Relaxed structures from a DFT study of an O vacancy holding one H in amorphous Ga-Zn oxide (Ga:Zn = 2:1)

They can include metastable forms and reference structures, such as a clean host or a free molecule. Learned potentials proposed many of the starting structures, and made any amorphous part.

A periodic cell (Ga48HO95Zn24, charge +1), relaxed in r2SCAN:
168
Lattice="12.7882 0 0 0 12.7882 0 0 0 12.7882" pbc="T T T"
O 8.495 10.289 0.049
O 12.454 1.465 0.082
Ga 2.261 7.561 0.127
Ga 10.435 10.374 0.07
Ga 5.374 3.727 0.194
O 6.026 5.514 0.247
O 6.88 2.438 0.564
O 0.86 6.405 0.605
Zn 7.643 6.671 0.598
O 3.659 0.741 0.777
Zn 5.071 9.124 0.808
O 11.148 11.953 0.802
Ga 0.075 12.717 1.024
Ga 11.897 3.048 1.107
O 3.972 7.523 1.054
O 10.92 8.99 1.135
Zn 2.013 4.609 1.233
Ga 9.89 5.992 1.18
O 7.993 0.038 1.301
O 1.549 8.983 1.26
Ga 4.346 11.892 1.328
O 5.821 10.756 1.54
Ga 7.619 11.011 1.532
Zn 12.588 8.105 1.6
O 10.699 4.443 1.748
Zn 9.891 0.279 1.786
O 0.728 3.394 1.942
H 8.144 5.077 1.855
O 4.853 3.335 2.004
Ga 6.978 1.414 2.095
O 10.597 2.006 2.056
O 7.33 7.896 2.23
Ga 3.932 1.784 2.28
Zn 9.239 8.646 2.303
O 7.995 4.45 2.609
O 5.408 0.603 2.668
Ga 9.515 3.312 2.792
O 2.579 5.68 2.764
Ga 3.981 6.84 2.791
O 10.091 6.986 2.849
Zn 2.529 9.555 2.781
O 3.316 11.469 2.797
O 0.45 12.647 2.82
Zn 6.122 4.405 2.881
O 8.5 10.324 3.009
O 8.05 2.083 3.435
O 5.446 6.028 3.481
O 0.191 7.427 3.453
O 2.724 1.881 3.638
O 3.922 8.538 3.566
O 10.28 12.376 3.587
Zn 0.902 2.971 3.787
Ga 1.934 12.085 3.831
Ga 6.853 7.217 3.85
Ga 1.382 6.131 4.072
O 1.382 10.323 4.097
Ga 11.924 0.015 4.17
Ga 11.291 7.327 4.165
Zn 5.562 12.408 4.32
Ga 8.968 11.399 4.43
O 12.371 1.744 4.591
O 9.875 3.601 4.637
O 0.446 4.688 4.745
O 11.039 9.105 4.695
O 7.506 12.524 4.706
O 7.742 6.049 5.025
Ga 12.719 9.868 5.029
Ga 8.212 1.374 5.143
Ga 4.587 9.046 5.184
Ga 9.314 5.229 5.327
O 5.231 10.789 5.267
O 2.618 6.607 5.357
O 6.069 7.983 5.376
O 2.056 0.109 5.505
Ga 3.175 1.635 5.452
O 10.946 6.124 5.514
O 4.933 1.08 5.598
Ga 11.031 2.451 5.571
O 12.348 11.663 5.607
O 9.848 1.069 5.984
Zn 3.152 4.969 6.207
O 9.46 11.042 6.172
O 2.662 3.127 6.327
Ga 12.406 5.095 6.396
O 0.379 8.692 6.375
O 7.426 2.37 6.548
Zn 6.345 6.276 6.469
Zn 10.266 9.301 6.483
O 3.565 9.029 6.783
O 11.767 3.38 6.933
Zn 1.976 7.463 7.007
Ga 5.783 11.183 6.961
Ga 0.871 12.682 6.995
Ga 5.954 1.356 7.115
O 9.037 4.898 7.149
O 4.862 5.228 7.155
Ga 10.387 12.349 7.176
O 1.252 5.464 7.408
O 9.296 7.957 7.426
O 11.983 0.595 7.504
O 6.807 12.539 7.594
O 4.169 11.77 7.776
Ga 8.423 3.317 7.882
Ga 0.16 9.623 7.932
O 6.31 9.685 7.859
O 1.343 11.055 7.859
Ga 3.044 10.361 7.964
O 2.004 1.001 8.118
O 11.647 5.917 8.055
Ga 9.887 6.297 8.102
O 11.24 10.262 8.078
Zn 2.071 2.982 8.198
Zn 4.991 8.223 8.15
O 6.72 7.126 8.288
Ga 7.786 8.636 8.258
O 4.864 1.764 8.523
Ga 11.752 2.223 8.518
O 9.814 2.348 8.666
O 3.459 7.121 8.657
Ga 3.607 0.437 8.825
Ga 4.3 5.458 8.904
O 1.138 8.402 8.882
O 9.538 12.207 8.896
Ga 0.328 5.277 9.008
O 7.218 3.767 9.13
O 0.294 3.423 9.283
O 3.051 4.197 9.428
Zn 7.288 11.866 9.409
Zn 7.247 5.649 9.642
O 3.663 9.689 9.649
O 8.409 9.699 9.693
Ga 10.231 10.236 9.669
O 9.155 6.075 9.766
Ga 9.279 1.038 9.86
Zn 6.109 2.425 9.941
Ga 2.646 8.116 10.066
O 7.405 0.928 10.217
O 11.929 1.307 10.17
O 10.857 8.451 10.22
O 5.452 5.729 10.322
O 0.436 6.228 10.53
Zn 12.679 8.155 10.481
O 3.682 12.494 10.503
O 6.326 10.883 10.824
Ga 4.493 10.868 10.909
Ga 3.262 3.518 11.132
Ga 9.806 7.199 11.082
O 2.013 2.167 11.178
Ga 0.195 2.436 11.165
O 10.919 10.987 11.184
O 4.975 2.846 11.394
O 3.269 7.005 11.428
Ga 7.387 9.387 11.448
O 1.45 8.757 11.477
Zn 11.264 0.12 11.606
O 9.604 1.098 11.65
O 8.252 7.761 11.804
Zn 2.594 0.504 11.943
Ga 5.037 6.656 11.905
O 5.779 8.425 11.933
Ga 12.545 5.651 12.122
Zn 7.8 1.249 12.189
O 12.315 3.865 12.164
O 10.921 6.472 12.387
Zn 1.791 10.308 12.579
O 1.212 12.055 12.578
O 3.394 4.42 12.718
O 3.814 10.649 12.658

A periodic cell (Ga48HO95Zn24, charge +1), relaxed in HSE06:
168
Lattice="12.7882 0 0 0 12.7882 0 0 0 12.7882" pbc="T T T"
O 12.45 1.459 0.083
Ga 2.265 7.562 0.128
O 8.49 10.296 0.057
Ga 10.426 10.379 0.079
Ga 5.361 3.735 0.195
O 6.014 5.521 0.232
O 6.868 2.436 0.563
O 0.869 6.4 0.589
Zn 7.633 6.688 0.604
O 3.667 0.737 0.782
Zn 5.07 9.135 0.781
O 11.148 11.956 0.796
Ga 0.074 12.716 1.019
Ga 11.888 3.046 1.103
O 3.96 7.551 1.068
O 10.922 9.001 1.137
Zn 2.004 4.622 1.242
Ga 9.886 5.988 1.196
O 7.995 0.042 1.311
O 1.549 8.983 1.255
Ga 4.346 11.892 1.331
O 5.823 10.764 1.531
Ga 7.617 11.019 1.539
Zn 12.592 8.116 1.61
Zn 9.896 0.278 1.797
O 10.696 4.441 1.754
H 8.116 5.005 1.787
O 0.714 3.398 1.935
O 10.579 2.015 2.041
O 4.862 3.327 2.004
Ga 6.974 1.419 2.09
O 7.341 7.905 2.248
Ga 3.939 1.781 2.28
Zn 9.243 8.652 2.309
O 7.981 4.425 2.567
O 5.411 0.603 2.672
Ga 9.51 3.317 2.788
O 2.578 5.697 2.769
Ga 3.981 6.85 2.792
Zn 2.536 9.547 2.779
O 3.308 11.468 2.789
O 0.452 12.648 2.814
Zn 6.114 4.403 2.899
O 10.103 6.996 2.856
O 8.51 10.344 3.012
O 8.037 2.087 3.436
O 5.446 6.036 3.47
O 0.186 7.419 3.459
O 2.735 1.91 3.633
O 3.913 8.531 3.59
O 10.292 12.386 3.599
Zn 0.894 2.974 3.777
Ga 1.924 12.065 3.828
Ga 6.857 7.21 3.851
Ga 1.381 6.133 4.077
O 1.368 10.312 4.072
Ga 11.939 0.013 4.172
Ga 11.292 7.328 4.175
Zn 5.575 12.414 4.332
Ga 8.977 11.416 4.434
O 12.357 1.746 4.581
O 9.866 3.607 4.631
O 0.449 4.691 4.748
O 11.057 9.097 4.725
O 7.517 12.532 4.716
O 7.74 6.027 5.01
Ga 12.733 9.863 5.039
Ga 8.197 1.392 5.139
Ga 4.604 9.047 5.189
Ga 9.317 5.231 5.332
O 5.245 10.787 5.275
Ga 3.17 1.635 5.439
O 2.606 6.596 5.367
O 6.077 7.977 5.371
O 2.053 0.112 5.487
O 10.949 6.115 5.512
O 4.925 1.083 5.597
Ga 11.026 2.459 5.558
O 12.392 11.663 5.593
O 9.828 1.1 5.985
Zn 3.161 4.96 6.201
O 9.49 11.069 6.172
O 2.671 3.12 6.327
Ga 12.406 5.087 6.396
O 0.403 8.707 6.39
Zn 6.348 6.269 6.464
Zn 10.276 9.324 6.506
O 7.413 2.371 6.55
O 3.586 9.033 6.789
O 11.763 3.375 6.923
Zn 1.977 7.453 7.017
Ga 5.779 11.176 6.972
Ga 0.862 12.673 6.981
Ga 5.942 1.354 7.11
O 9.029 4.904 7.149
O 4.857 5.233 7.159
Ga 10.327 12.411 7.194
O 1.235 5.461 7.415
O 9.301 7.958 7.43
O 11.967 0.59 7.493
O 6.79 12.542 7.59
O 4.165 11.762 7.775
Ga 8.418 3.32 7.874
Ga 0.172 9.629 7.945
O 6.325 9.682 7.854
O 1.35 11.056 7.858
Ga 3.045 10.355 7.965
O 1.998 0.99 8.105
O 11.634 5.901 8.056
Ga 9.884 6.297 8.107
Zn 4.998 8.221 8.149
O 11.246 10.224 8.117
Zn 2.072 2.975 8.196
O 6.725 7.125 8.277
Ga 7.79 8.629 8.258
O 4.857 1.751 8.518
Ga 11.749 2.218 8.511
O 9.813 2.367 8.663
O 3.459 7.125 8.663
Ga 3.598 0.429 8.814
Ga 4.289 5.458 8.904
O 1.147 8.412 8.896
O 9.497 12.254 8.891
Ga 0.31 5.258 9.005
O 7.217 3.759 9.122
O 0.287 3.41 9.272
O 3.056 4.189 9.432
Zn 7.316 11.896 9.405
Zn 7.247 5.638 9.627
O 3.668 9.695 9.649
O 8.428 9.672 9.695
Ga 10.252 10.156 9.697
O 9.153 6.08 9.769
Ga 9.271 1.074 9.866
Zn 6.094 2.426 9.936
Ga 2.661 8.123 10.072
O 7.404 0.949 10.23
O 11.923 1.306 10.163
O 5.452 5.739 10.303
O 10.874 8.416 10.261
O 0.429 6.197 10.529
Zn 12.704 8.119 10.482
O 3.683 12.494 10.492
O 6.338 10.88 10.8
Ga 4.508 10.88 10.898
Ga 3.254 3.514 11.137
Ga 9.804 7.174 11.105
O 2.003 2.167 11.182
Ga 0.187 2.423 11.168
O 10.892 10.979 11.186
O 4.97 2.863 11.393
O 3.285 7.016 11.435
Ga 7.4 9.393 11.445
O 1.466 8.751 11.48
Zn 11.248 0.117 11.598
O 9.607 1.123 11.646
O 8.263 7.775 11.813
Zn 2.598 0.502 11.944
Ga 5.053 6.663 11.88
O 5.795 8.426 11.924
Ga 12.543 5.636 12.127
Zn 7.806 1.257 12.195
O 12.308 3.854 12.161
O 10.924 6.453 12.399
Zn 1.805 10.306 12.577
O 3.828 10.66 12.645
O 1.216 12.052 12.585
O 3.383 4.401 12.725
